Relaxed surfaces of Zr6AlAs2 (P-62m)

Miller indices refer to the conventional cell with roughly a = 7.4 Å, c = 3.9 Å. A slab's termination, or an adsorbate's site, needn't be the most stable one. Unless it was free, the lattice is the bulk crystal's, which may come from another functional.

A (10-10) slab (2 Al, 4 As and 12 Zr atoms), relaxed in RPBE:
18
Lattice="3.9199 0 0 0 7.4356 0 0 0 26.7265" pbc="T T F"
Zr 0 5.707 7.812
As 1.96 3.679 8.15
Zr 1.96 0.947 8.363
Al 0 0.101 10.072
Zr 0 3.061 10.182
Zr 1.96 5.619 10.184
Zr 1.96 0.953 11.782
As 1.96 3.735 12.298
Zr 0 5.941 12.798
Zr 0 2.223 13.929
As 1.96 0.017 14.429
Zr 1.96 4.671 14.945
Zr 1.96 1.902 16.543
Zr 0 6.779 16.545
Al 0 3.819 16.655
Zr 1.96 4.665 18.363
As 1.96 7.397 18.577
Zr 0 1.989 18.915

A (10-10) slab with H added as an adsorbate (4 Al, 8 As, 1 H and 24 Zr atoms), relaxed in RPBE with the first 24 atoms held:
37
Lattice="-7.8399 0 0 -3.9199 -7.4356 0 0 0 26.7265" pbc="T T F"
Zr -7.84 -1.728 6.562
Zr -3.92 -1.728 6.562
As -9.8 -3.756 6.9
As -5.88 -3.756 6.9
Zr -9.8 -6.489 7.113
Zr -5.88 -6.489 7.113
Al -7.84 -7.334 8.822
Al -3.92 -7.334 8.822
Zr -7.84 -4.375 8.932
Zr -3.92 -4.375 8.932
Zr -5.88 -1.816 8.934
Zr -1.96 -1.816 8.934
Zr -9.8 -6.483 10.532
Zr -5.88 -6.483 10.532
As -5.88 -3.701 11.048
As -1.96 -3.701 11.048
Zr -7.84 -1.494 11.548
Zr -3.92 -1.494 11.548
Zr -7.84 -5.212 12.679
Zr -3.92 -5.212 12.679
As -9.8 -7.419 13.179
As -5.88 -7.419 13.179
Zr -5.88 -2.765 13.695
Zr -1.96 -2.765 13.695
Zr -9.802 -5.539 15.238
Zr -5.878 -5.511 15.32
Zr -7.853 -0.637 15.291
Zr -3.908 -0.635 15.289
Al -7.862 -3.602 15.428
Al -3.898 -3.599 15.43
Zr -5.881 -2.767 17.112
Zr -1.96 -2.763 17.193
As -5.883 -7.434 17.342
As -5.877 -0.034 17.301
Zr -7.954 -5.406 17.699
Zr -3.807 -5.409 17.702
H -9.801 -4.459 18.5

A (10-10) slab with H added as an adsorbate (4 Al, 8 As, 1 H and 24 Zr atoms), relaxed in RPBE with the first 24 atoms held:
37
Lattice="-7.8399 0 0 -3.9199 -7.4356 0 0 0 26.7265" pbc="T T F"
Zr -7.84 -1.728 6.562
Zr -3.92 -1.728 6.562
As -9.8 -3.756 6.9
As -5.88 -3.756 6.9
Zr -9.8 -6.489 7.113
Zr -5.88 -6.489 7.113
Al -7.84 -7.334 8.822
Al -3.92 -7.334 8.822
Zr -7.84 -4.375 8.932
Zr -3.92 -4.375 8.932
Zr -5.88 -1.816 8.934
Zr -1.96 -1.816 8.934
Zr -9.8 -6.483 10.532
Zr -5.88 -6.483 10.532
As -5.88 -3.701 11.048
As -1.96 -3.701 11.048
Zr -7.84 -1.494 11.548
Zr -3.92 -1.494 11.548
Zr -7.84 -5.212 12.679
Zr -3.92 -5.212 12.679
As -9.8 -7.419 13.179
As -5.88 -7.419 13.179
Zr -5.88 -2.765 13.695
Zr -1.96 -2.765 13.695
Zr -9.837 -5.536 15.302
Zr -5.843 -5.536 15.301
Al -7.84 -3.682 15.31
Zr -7.84 -0.683 15.295
Zr -3.92 -0.634 15.28
Al -3.92 -3.552 15.475
Zr -6.008 -2.815 17.132
Zr -1.832 -2.815 17.132
As -5.869 -0.062 17.323
As -1.971 -0.062 17.323
Zr -7.84 -5.465 17.666
Zr -3.92 -5.484 17.668
H -7.84 -3.461 18.259

A (10-10) slab with OH added as an adsorbate (4 Al, 8 As, 1 H, 1 O and 24 Zr atoms), relaxed in RPBE with the first 24 atoms held:
38
Lattice="-7.8399 0 0 -3.9199 -7.4356 0 0 0 26.7265" pbc="T T F"
Zr -7.84 -1.728 6.562
Zr -3.92 -1.728 6.562
As -9.8 -3.756 6.9
As -5.88 -3.756 6.9
Zr -9.8 -6.489 7.113
Zr -5.88 -6.489 7.113
Al -7.84 -7.334 8.822
Al -3.92 -7.334 8.822
Zr -7.84 -4.375 8.932
Zr -3.92 -4.375 8.932
Zr -5.88 -1.816 8.934
Zr -1.96 -1.816 8.934
Zr -9.8 -6.483 10.532
Zr -5.88 -6.483 10.532
As -5.88 -3.701 11.048
As -1.96 -3.701 11.048
Zr -7.84 -1.494 11.548
Zr -3.92 -1.494 11.548
Zr -7.84 -5.212 12.679
Zr -3.92 -5.212 12.679
As -9.8 -7.419 13.179
As -5.88 -7.419 13.179
Zr -5.88 -2.765 13.695
Zr -1.96 -2.765 13.695
Zr -9.799 -5.545 15.245
Zr -5.88 -5.51 15.311
Zr -7.847 -0.637 15.289
Zr -3.913 -0.638 15.29
Al -7.865 -3.604 15.43
Al -3.895 -3.605 15.428
Zr -5.878 -2.766 17.09
Zr -1.961 -2.735 17.16
As -5.879 -7.415 17.349
As -5.881 -0.041 17.302
Zr -7.949 -5.38 17.722
Zr -3.813 -5.379 17.718
O -9.797 -4.342 18.812
H -9.796 -4.142 19.764

A (10-10) slab with OH added as an adsorbate (4 Al, 8 As, 1 H, 1 O and 24 Zr atoms), relaxed in RPBE with the first 24 atoms held:
38
Lattice="-7.8399 0 0 -3.9199 -7.4356 0 0 0 26.7265" pbc="T T F"
Zr -7.84 -1.728 6.562
Zr -3.92 -1.728 6.562
As -9.8 -3.756 6.9
As -5.88 -3.756 6.9
Zr -9.8 -6.489 7.113
Zr -5.88 -6.489 7.113
Al -7.84 -7.334 8.822
Al -3.92 -7.334 8.822
Zr -7.84 -4.375 8.932
Zr -3.92 -4.375 8.932
Zr -5.88 -1.816 8.934
Zr -1.96 -1.816 8.934
Zr -9.8 -6.483 10.532
Zr -5.88 -6.483 10.532
As -5.88 -3.701 11.048
As -1.96 -3.701 11.048
Zr -7.84 -1.494 11.548
Zr -3.92 -1.494 11.548
Zr -7.84 -5.212 12.679
Zr -3.92 -5.212 12.679
As -9.8 -7.419 13.179
As -5.88 -7.419 13.179
Zr -5.88 -2.765 13.695
Zr -1.96 -2.765 13.695
Zr -9.774 -5.549 15.312
Zr -5.906 -5.549 15.314
Al -3.92 -3.69 15.296
Zr -3.92 -0.686 15.288
Zr -7.84 -0.646 15.287
Al -7.839 -3.567 15.465
Zr -5.751 -2.827 17.145
Zr -2.087 -2.824 17.143
As -5.879 -0.088 17.341
As -1.962 -0.083 17.342
Zr -7.844 -5.49 17.656
Zr -3.917 -5.529 17.676
O -3.918 -3.428 18.534
H -3.918 -3.259 19.491

A (10-10) slab with OH added as an adsorbate (4 Al, 8 As, 1 H, 1 O and 24 Zr atoms), relaxed in RPBE with the first 24 atoms held:
38
Lattice="-7.8399 0 0 -3.9199 -7.4356 0 0 0 26.7265" pbc="T T F"
Zr -7.84 -1.728 6.562
Zr -3.92 -1.728 6.562
As -9.8 -3.756 6.9
As -5.88 -3.756 6.9
Zr -9.8 -6.489 7.113
Zr -5.88 -6.489 7.113
Al -7.84 -7.334 8.822
Al -3.92 -7.334 8.822
Zr -7.84 -4.375 8.932
Zr -3.92 -4.375 8.932
Zr -5.88 -1.816 8.934
Zr -1.96 -1.816 8.934
Zr -9.8 -6.483 10.532
Zr -5.88 -6.483 10.532
As -5.88 -3.701 11.048
As -1.96 -3.701 11.048
Zr -7.84 -1.494 11.548
Zr -3.92 -1.494 11.548
Zr -7.84 -5.212 12.679
Zr -3.92 -5.212 12.679
As -9.8 -7.419 13.179
As -5.88 -7.419 13.179
Zr -5.88 -2.765 13.695
Zr -1.96 -2.765 13.695
Zr -9.764 -5.553 15.299
Zr -5.91 -5.52 15.287
Zr -3.942 -0.658 15.274
Zr -7.851 -0.637 15.303
Al -3.887 -3.666 15.36
Al -7.861 -3.57 15.443
Zr -5.772 -2.775 17.055
Zr -2.002 -2.823 17.191
As -2.026 -0.065 17.314
As -5.887 -0.043 17.363
Zr -4.007 -5.533 17.642
Zr -7.882 -5.425 17.737
O -9.035 -3.966 18.911
H -8.865 -3.662 19.816

A (11-21) slab (4 Al, 8 As and 24 Zr atoms), relaxed in r2SCAN with the first 18 atoms held:
36
Lattice="8.3371 0 0 -1.431 8.2134 0 0 0 24.3744" pbc="T T F"
Zr 0.087 0.103 10.198
Al 1.825 2.171 10.178
Zr 4.987 5.931 10.658
Zr 4.389 2.705 10.838
Zr 1.912 4.788 10.838
Zr 7.489 3.062 11.278
Zr 1.731 7.903 11.278
As 5.994 0.518 11.518
As -0.518 5.994 11.518
Zr 1.912 2.274 12.876
Al 3.65 4.341 12.857
Zr 6.812 8.101 13.336
Zr 6.214 4.876 13.517
Zr 3.737 6.959 13.517
Zr 4.987 1.86 13.956
Zr 0.977 5.232 13.956
As 7.819 2.688 14.196
As 1.307 8.164 14.196
Al 6.879 8.181 7.291
Zr 5.163 6.14 7.665
Zr 2.595 0.582 8.102
Zr 0.128 2.656 8.102
Zr 3.173 3.774 8.192
Zr 5.724 0.897 8.767
As 6.038 3.808 8.803
Zr -0.099 5.793 8.767
As 2.715 6.602 8.803
Zr 3.651 4.343 15.608
Al 5.411 6.435 15.754
Zr 1.708 2.032 15.914
Zr 7.056 0.91 16.222
Zr -0.315 7.107 16.222
Zr 6.909 3.933 16.413
Zr 2.689 7.481 16.413
As 4.612 2.045 16.788
As 1.223 4.895 16.788

A (11-20) slab (3 Al, 6 As and 18 Zr atoms), relaxed in r2SCAN with the first 9 atoms held:
27
Lattice="3.9007 0 0 0 12.7623 0 0 0 25.171" pbc="T T F"
Zr 1.95 4.763 11.184
Zr 1.95 7.999 11.184
As 1.95 2.127 12.118
Al 0 6.381 12.118
As 1.95 10.635 12.118
Zr 0 0 12.778
Zr 0 3.761 13.631
Zr 0 9.001 13.631
Zr 1.95 6.381 13.987
Zr 1.95 1.799 7.582
Zr 1.95 10.963 7.582
Al 0 0 8.303
As 1.95 4.287 8.493
As 1.95 8.475 8.493
Zr 0 6.381 9.163
Zr 0 2.609 9.939
Zr 0 10.154 9.939
Zr 1.95 0 10.218
Zr 1.95 1.639 14.885
Zr 1.95 11.123 14.885
Al 0 0 15.849
As 1.95 4.309 15.903
As 1.95 8.454 15.903
Zr 0 6.381 16.262
Zr 0 2.597 17.106
Zr 0 10.165 17.106
Zr 1.95 0 17.771

A (20-21) slab (10 Al, 20 As and 60 Zr atoms), relaxed in r2SCAN with the first 28 atoms held:
90
Lattice="10.731 0 0 -5.0594 13.841 0 0 0 27.3483" pbc="T T F"
Zr 7.749 1.222 11.646
As -1.112 3.516 11.616
Zr 5.219 8.143 11.646
As -3.641 10.437 11.616
Zr 2.366 6.72 12.439
Zr -0.164 13.641 12.439
Zr -0.732 5.967 13.232
Zr -3.262 12.888 13.232
As 7.09 6.514 13.263
As 4.56 13.435 13.263
Zr 2.971 2.081 13.692
Al 5.672 2.073 13.674
Zr 7.731 3.821 13.656
Zr 4.633 4.914 13.674
Zr 0.441 9.001 13.692
Al 3.142 8.994 13.674
Zr 5.201 10.741 13.656
Zr 2.103 11.835 13.674
Zr -0.147 2.259 14.116
As 1.724 4.553 14.086
Zr -2.676 9.179 14.116
As -0.806 11.473 14.086
Zr 7.731 0.837 14.909
Zr 5.201 7.757 14.909
Zr 4.633 0.083 15.702
As 1.724 0.63 15.732
Zr 2.103 7.004 15.702
As -0.806 7.551 15.732
Zr 7.477 4.593 7.69
As 1.501 4.398 8.438
Al -2.567 7.188 8.388
As -0.963 11.432 8.445
Al 5.631 13.508 8.446
Zr 4.339 4.004 8.55
Zr 1.891 11.053 8.559
Zr 7.997 0.006 8.736
Zr 1.991 1.72 8.669
Zr 5.515 6.811 8.685
Zr -0.384 8.828 8.725
Zr 9.618 2.8 8.932
Zr 7.089 9.831 8.925
As 6.695 2.456 9.132
As 4.278 9.318 9.132
Zr 4.991 0.12 9.343
Zr 2.472 6.985 9.31
Zr -0.545 5.692 9.747
Zr -2.942 12.61 9.939
Zr 7.168 4.913 10.739
Zr 4.616 11.811 10.693
As 4.295 5.498 10.858
As 1.788 12.442 10.872
Zr 0.094 0.976 11.072
Zr -2.409 7.943 11.118
Al 2.797 1.054 11.189
Zr 4.872 2.778 11.235
Zr 1.771 3.854 11.232
Al 0.285 7.872 11.184
Zr 2.341 9.676 11.17
Zr -0.722 10.787 11.247
Zr 5.865 3.133 16.129
Zr 7.487 5.936 16.103
Zr 4.959 12.869 16.116
Al 8.589 3.066 16.164
Zr -0.129 4.851 16.227
Zr 3.278 10.03 16.155
Al 5.986 10.055 16.156
Zr -2.638 11.752 16.26
As 4.495 5.577 16.483
As 1.975 12.506 16.485
Zr 2.704 3.272 16.607
Zr 0.189 10.206 16.667
Zr -2.743 8.769 17.417
Zr -0.107 1.925 17.605
Zr 7.493 0.974 18.03
Zr 4.906 7.938 18.016
As 4.642 1.693 18.2
As 2.059 8.524 18.222
Zr 2.176 0.067 18.41
Zr -0.404 7.087 18.42
Zr 8.51 4.214 18.635
Zr 0.188 12.825 18.619
Zr 2.736 5.808 18.666
Zr 6.128 11.1 18.67
Zr 5.371 4.417 18.812
Zr 2.858 11.349 18.768
As 7.267 6.591 18.911
Al -1.729 10.899 18.896
As 4.805 13.457 18.904
Al 0.492 4.371 18.95
Zr 2.668 2.804 19.658

A (21-30) slab (5 Al, 10 As and 30 Zr atoms), relaxed in r2SCAN with the first 18 atoms held:
45
Lattice="3.9007 0 0 0 19.4948 0 0 0 27.8509" pbc="T T F"
As 1.95 2.785 11.939
Zr 0 9.821 12.125
Zr 1.95 15.337 12.324
As 1.95 18.102 12.743
Zr 1.95 12.159 12.935
Zr 0 0.821 12.988
Zr 1.95 7.316 12.97
Zr 0 4.676 13.115
Al 0 13.925 13.547
As 1.95 9.747 14.351
Zr 0 16.783 14.537
Zr 1.95 2.805 14.736
As 1.95 5.57 15.155
Zr 1.95 19.122 15.347
Zr 0 7.783 15.4
Zr 1.95 14.278 15.382
Zr 0 11.638 15.527
Al 0 1.392 15.959
Zr 1.95 1.504 7.558
As 1.95 4.091 8.064
Zr 1.95 17.515 8.224
Zr 0 6.103 8.404
Al 0 19.402 8.622
As 1.95 15.261 9.598
Zr 0 2.772 9.746
Zr 1.95 8.466 9.763
As 1.95 11.135 10.397
Zr 1.95 0.307 10.486
Zr 1.95 5.249 10.596
Zr 0 13.321 10.639
Zr 0 17.189 10.7
Al 0 7.092 11.082
As 1.95 16.676 16.836
Zr 0 4.255 16.905
Zr 1.95 9.851 17.142
Zr 0 14.719 17.615
Zr 1.95 6.71 17.72
As 1.95 12.642 17.673
Zr 0 18.534 17.705
Zr 1.95 1.735 17.891
Al 0 8.467 18.424
As 1.95 4.237 18.994
Zr 0 11.238 19.17
Zr 0 6.079 19.98
Zr 1.95 8.737 20.298

A (31-40) slab (6 Al, 12 As and 36 Zr atoms), relaxed in r2SCAN with the first 21 atoms held:
54
Lattice="3.9007 0 0 0 26.5669 0 0 0 27.3752" pbc="T T F"
As 1.95 3.065 11.796
Zr 1.95 12.491 11.937
Zr 1.95 7.671 12.411
Al 0 14.305 12.386
Zr 0 5.055 12.796
Zr 1.95 22.753 12.809
Zr 0 1.205 13.019
As 1.95 25.545 12.976
Zr 0 17.242 13.113
As 1.95 10.218 13.566
Zr 1.95 19.644 13.707
Zr 1.95 14.823 14.181
Al 0 21.458 14.156
Zr 1.95 3.339 14.579
Zr 0 12.208 14.566
As 1.95 6.131 14.746
Zr 0 8.357 14.789
Zr 0 24.394 14.882
As 1.95 17.371 15.336
Zr 1.95 0.23 15.477
Al 0 2.044 15.926
Zr 1.95 1.369 7.55
As 1.95 3.989 7.816
Zr 0 6.017 7.971
Zr 1.95 24.538 8.533
Al 0 26.453 8.761
Zr 1.95 8.456 9.112
As 1.95 11.136 9.524
Zr 0 2.838 9.612
Zr 0 13.18 9.698
As 1.95 22.423 10.11
Zr 1.95 5.376 10.232
Zr 1.95 0.46 10.579
Al 0 7.245 10.564
Zr 1.95 15.643 10.904
Zr 0 24.446 11.032
As 1.95 18.371 11.27
Zr 0 20.577 11.313
Zr 0 10.073 11.367
Zr 0 19.251 16.127
Zr 1.95 21.935 16.062
Zr 1.95 10.576 16.338
Zr 0 15.484 16.34
Zr 0 4.982 16.605
As 1.95 13.415 16.614
As 1.95 24.476 16.99
Zr 1.95 7.493 17.198
Al 0 9.308 17.733
Zr 1.95 2.532 17.808
Zr 0 26.367 17.775
Zr 0 12.142 18.225
As 1.95 5.136 18.685
Zr 0 7.062 19.501
Zr 1.95 9.75 19.572

A (21-31) slab (5 Al, 10 As and 30 Zr atoms), relaxed in r2SCAN with the first 18 atoms held:
45
Lattice="8.3371 0 0 0.394 10.7238 0 0 0 24.5228" pbc="T T F"
As 5.994 4.036 10.368
Zr 2.564 0.683 10.532
Zr 6.993 8.727 10.561
Zr 5.664 1.137 10.869
Zr 4.987 6.531 11.603
Zr 1.731 8.596 11.711
As 4.563 9.458 11.736
Al 1.825 2.771 12.078
Zr 1.912 5.47 12.063
As 7.819 6.807 12.42
Zr 0.087 0.774 12.613
Zr 4.389 3.453 12.583
Zr 7.489 3.908 12.92
Zr 6.812 9.302 13.654
Zr 3.162 0.643 13.762
As 5.994 1.505 13.787
Al 3.65 5.541 14.129
Zr 3.737 8.241 14.115
As 0.755 3.815 7.712
Zr 1.411 1.147 7.756
Al 6.87 7.883 7.811
Zr 6.391 3.147 7.853
Zr 7.056 10.693 7.908
As 4.236 1.275 8.322
Zr 1.177 8.671 8.39
Zr 5.14 5.903 8.503
Zr 4.316 9.146 8.984
Zr 3.123 3.701 9.494
Zr 8.191 5.776 9.623
As 2.743 6.722 9.664
Al 0.409 10.665 10.029
Zr 8.387 2.646 10.092
As 1.269 9.589 14.385
Zr 1.892 3.571 14.768
Zr 6.189 6.272 14.815
Zr 0.955 6.78 14.845
Zr 8.24 1.301 15.618
Zr 5.097 3.324 15.638
As 7.773 4.246 15.75
Zr 5.31 0.296 16.222
As 2.864 1.628 16.437
Al 5.33 8.353 16.509
Zr 8.065 9.016 16.61
Zr 3.388 6.438 16.651
Zr 2.741 9.651 16.667

A (31-40) slab (6 Al, 12 As and 36 Zr atoms), relaxed in r2SCAN with the first 22 atoms held:
54
Lattice="3.9007 0 0 0 26.5669 0 0 0 25.6053" pbc="T T F"
Zr 1.95 15.601 11.04
Zr 0 24.469 11.026
As 1.95 18.392 11.206
Zr 0 20.619 11.25
Zr 0 10.089 11.343
As 1.95 3.065 11.796
Zr 1.95 12.491 11.937
Zr 1.95 7.671 12.411
Al 0 14.305 12.386
Zr 0 5.055 12.796
Zr 1.95 22.753 12.809
Zr 0 1.205 13.019
As 1.95 25.545 12.976
Zr 0 17.242 13.113
As 1.95 10.218 13.566
Zr 1.95 19.644 13.707
Zr 1.95 14.823 14.181
Al 0 21.458 14.156
Zr 1.95 3.339 14.579
Zr 0 12.208 14.566
As 1.95 6.131 14.746
Zr 0 8.357 14.789
Zr 1.95 1.429 7.52
As 1.95 4.037 7.825
Zr 0 6.058 7.975
Zr 0 22.115 8.149
As 1.95 15.373 8.378
Zr 1.95 24.529 8.358
Zr 1.95 19.879 8.741
Al 0 26.489 8.719
Zr 1.95 8.546 9.105
Zr 0 17.323 9.311
As 1.95 11.26 9.507
Zr 0 13.516 9.475
Zr 0 2.862 9.619
As 1.95 22.397 10.102
Zr 1.95 5.407 10.245
Al 0 7.294 10.544
Zr 1.95 0.462 10.562
Zr 0 24.382 14.849
Zr 1.95 0.308 15.453
As 1.95 17.31 15.451
Al 0 2.093 16.011
Zr 0 19.243 16.095
Zr 1.95 21.944 16.06
Zr 0 4.96 16.405
Zr 1.95 10.562 16.408
Zr 0 15.365 16.356
As 1.95 13.314 16.48
As 1.95 24.522 16.942
Zr 1.95 7.107 17.319
Al 0 9.017 17.684
Zr 1.95 2.563 17.826
Zr 0 26.433 17.778

A (0001) slab (3 Al, 6 As and 18 Zr atoms), relaxed in r2SCAN with the first 9 atoms held:
27
Lattice="7.3683 0 0 -3.6842 6.3812 0 0 0 24.7518" pbc="T T F"
Zr 1.868 0 11.401
Zr -0.934 1.618 11.401
As 3.684 2.127 11.401
As 0 4.254 11.401
Zr 2.75 4.763 11.401
Al 0 0 13.351
Zr 4.343 0 13.351
Zr 1.512 2.62 13.351
Zr -2.172 3.761 13.351
Zr 1.953 0 7.488
Zr -0.976 1.691 7.488
Zr 2.708 4.69 7.488
As 3.684 2.127 7.639
As 0 4.254 7.639
Al 0 0 9.381
Zr 4.328 0 9.459
Zr 1.52 2.633 9.459
Zr -2.164 3.748 9.459
Zr 1.845 0 15.329
Zr -0.923 1.598 15.329
As 3.684 2.127 15.263
As 0 4.254 15.263
Zr 2.761 4.783 15.329
Zr 4.379 0 16.954
Zr 1.495 2.589 16.954
Zr -2.189 3.792 16.954
Al 0 0 17.492

A (10-12) slab (12 Al, 24 As and 72 Zr atoms), relaxed in r2SCAN:
108
Lattice="13.3451 0 0 0 14.7367 0 0 0 26.1911" pbc="T T F"
Al 12.985 0.093 7.356
Zr 13.286 2.945 7.914
Al 8.151 12.039 8.008
Zr 4.842 4.803 8.203
As 4.896 7.456 8.301
Zr 6.898 9.546 8.391
Zr 5.283 12.083 8.36
As 4.71 14.731 8.364
Zr 10.966 5.665 8.554
Zr 10.828 13.256 8.589
Zr 2.158 0.81 8.66
As 2.534 3.55 8.826
Zr 2.361 8.355 8.798
Zr 9.739 9.406 8.842
Zr 10.013 2.227 8.853
As 2.736 11.032 8.931
Al 7.262 3.584 9.025
Zr 0.574 12.743 9.173
Zr 0.609 5.54 9.296
Zr 7.174 14.3 9.472
Zr 7.26 6.685 9.554
Zr 12.42 8.244 9.629
Zr 12.421 0.881 9.969
As 11.873 11.028 9.971
Zr 4.71 2.147 10.169
As 11.98 3.671 10.171
Zr 4.682 9.451 10.339
Zr 3.654 5.851 10.579
Zr 9.249 11.886 10.648
Zr 3.699 13.166 10.574
As 9.831 14.728 10.65
As 9.921 7.297 10.652
Zr 9.359 4.544 10.77
Al 1.192 7.438 11.113
Al 1.267 14.614 11.104
Zr 7.809 1.845 11.219
Zr 1.15 10.389 11.217
Zr 1.166 2.97 11.253
Zr 7.836 9.133 11.298
Zr 6.304 11.882 11.442
Zr 6.274 4.544 11.579
As 5.806 14.696 11.935
Zr 12.022 5.848 11.963
As 5.783 7.302 11.979
Zr 11.954 13.166 11.965
Zr 10.888 2.141 12.346
Zr 10.906 9.503 12.257
As 3.726 3.645 12.472
As 3.814 11.049 12.572
Zr 3.246 0.86 12.723
Zr 3.229 8.287 12.701
Al 8.383 3.687 13.096
Zr 1.71 5.545 13.096
Zr 8.383 6.655 13.096
Al 8.383 11.132 13.096
Zr 1.71 12.82 13.096
Zr 8.383 14.045 13.096
Zr 0.174 0.86 13.469
Zr 0.191 8.287 13.49
As 12.951 11.049 13.619
As 13.039 3.645 13.719
Zr 5.877 2.141 13.845
Zr 5.859 9.503 13.934
Zr 4.744 5.848 14.228
As 10.983 7.302 14.212
Zr 4.811 13.166 14.226
As 10.96 14.696 14.256
Zr 10.492 4.544 14.613
Zr 10.462 11.882 14.749
Zr 2.255 2.97 14.938
Zr 8.93 9.133 14.893
Zr 8.956 1.845 14.972
Zr 2.271 10.389 14.974
Al 2.228 7.438 15.078
Al 2.153 14.614 15.087
Zr 7.406 4.544 15.421
As 6.845 7.297 15.539
Zr 7.517 11.886 15.543
As 6.935 14.728 15.542
Zr 13.111 5.851 15.612
Zr 13.067 13.166 15.617
Zr 12.084 9.451 15.852
Zr 12.055 2.147 16.022
As 4.786 3.671 16.02
Zr 4.344 0.881 16.222
As 4.893 11.028 16.22
Zr 9.506 6.685 16.637
Zr 4.345 8.244 16.562
Zr 9.592 14.3 16.719
Zr 2.811 5.54 16.895
Zr 2.847 12.743 17.018
Al 9.504 3.584 17.167
Zr 6.753 2.227 17.339
Zr 7.027 9.406 17.349
As 0.685 11.032 17.26
As 0.886 3.55 17.365
Zr 1.059 8.355 17.393
Zr 1.263 0.81 17.531
Zr 5.8 5.665 17.637
Zr 5.938 13.256 17.602
Zr 9.867 9.546 17.8
Zr 11.482 12.083 17.832
As 12.055 14.731 17.828
As 11.869 7.456 17.89
Zr 11.923 4.803 17.988
Al 8.614 12.039 18.184
Zr 3.48 2.945 18.277
Al 3.781 0.093 18.835

A (20-21) slab (5 Al, 10 As and 30 Zr atoms), relaxed in r2SCAN with the first 16 atoms held:
45
Lattice="7.3683 0 0 3.6842 10.0788 0 0 0 26.5554" pbc="T T F"
Zr 6.434 0.485 11.222
Zr 4.343 3.019 11.204
Al 7.368 3.019 11.204
Zr 6.434 5.554 11.187
As 3.684 0.163 11.616
Zr 8.881 7.697 11.646
Zr 1.868 4.529 12.439
Zr 1.512 1.361 13.232
As 3.684 8.895 13.263
Zr 6.434 3.505 13.692
Zr 4.343 6.039 13.674
Al 7.368 6.039 13.674
Zr 6.434 8.573 13.656
Zr 5.197 0.638 14.116
As 3.684 3.182 14.086
Zr 9.237 7.548 14.909
Zr 5.625 8.58 7.659
As 3.686 2.934 8.419
Al 7.173 0.014 8.508
Zr 5.083 5.503 8.527
Zr 6.362 2.642 8.708
Zr 2.868 7.495 8.664
Zr 7.986 10.067 8.951
As 7.414 7.181 9.106
Zr 8.974 4.702 9.3
Zr 1.81 1.484 9.818
Zr 5.214 8.43 10.735
As 3.669 5.938 10.851
As 7.356 1.817 15.731
Zr 8.882 4.382 15.728
Zr 4.36 9.064 16.11
Zr 2.784 1.545 16.238
Zr 6.435 6.529 16.154
Al 7.369 9.075 16.168
As 3.665 6.134 16.483
Zr 5.207 3.666 16.658
Zr 5.566 0.442 17.455
Zr 9.012 7.324 18.011
As 7.383 4.869 18.214
Zr 8.018 2.072 18.401
Zr 2.746 4.579 18.631
Zr 6.368 9.58 18.666
Zr 5.04 6.579 18.776
Al 3.818 2.095 18.87
As 3.714 9.09 18.904

A (30-31) slab (6 Al, 12 As and 36 Zr atoms), relaxed in r2SCAN with the first 21 atoms held:
54
Lattice="7.3683 0 0 3.6842 13.3289 0 0 0 26.2047" pbc="T T F"
Zr 1.868 1.712 11.235
As 3.684 6.155 11.235
As 7.368 10.598 11.235
Zr 6.434 5.912 11.682
Zr 8.881 8.103 11.736
Zr 4.343 3.425 12.169
Al 7.368 3.425 12.169
Zr 5.197 12.075 12.601
Zr 6.434 0.938 12.656
As 3.684 0.694 13.102
Zr 1.868 5.137 13.102
As 3.684 9.58 13.102
Zr 6.434 9.336 13.549
Zr 8.881 11.528 13.604
Zr 4.343 6.849 14.036
Al 7.368 6.849 14.036
Zr 1.512 2.171 14.469
Zr 6.434 4.362 14.523
As 3.684 4.119 14.97
Zr 9.237 8.562 14.97
As 3.684 13.005 14.97
As 7.422 12.403 7.658
Zr 10.071 12.292 7.943
Al 3.724 9.697 8.208
Zr 1.939 1.123 8.285
Zr 8.031 9.807 8.68
Zr 2.738 7.273 8.878
Zr 5.07 5.361 9.067
Zr 5.493 11.544 9.329
As 3.738 2.86 9.429
As 7.392 7.125 9.361
Zr 6.455 2.523 9.731
Zr 1.617 4.667 9.972
Al 7.35 0.006 10.248
Zr 8.054 13.291 10.331
Zr 5.204 8.6 10.673
Zr 10.158 10.79 10.707
Zr 5.224 1.663 15.486
Zr 6.451 12.836 15.523
Zr 4.346 10.309 15.858
Al 7.406 10.327 15.894
Zr 1.601 5.634 16.251
Zr 6.494 7.834 16.488
As 3.747 7.426 16.783
As 7.452 3.194 16.871
Zr 9.11 12.172 16.962
Zr 5.135 4.936 17.151
Zr 2.905 2.894 17.378
Zr 0.615 0.422 17.547
Zr 9.257 9.143 17.922
Al 3.405 0.357 18.241
Zr 6.33 11 18.262
Zr 5.62 2.062 18.524
As 3.693 11.189 18.526
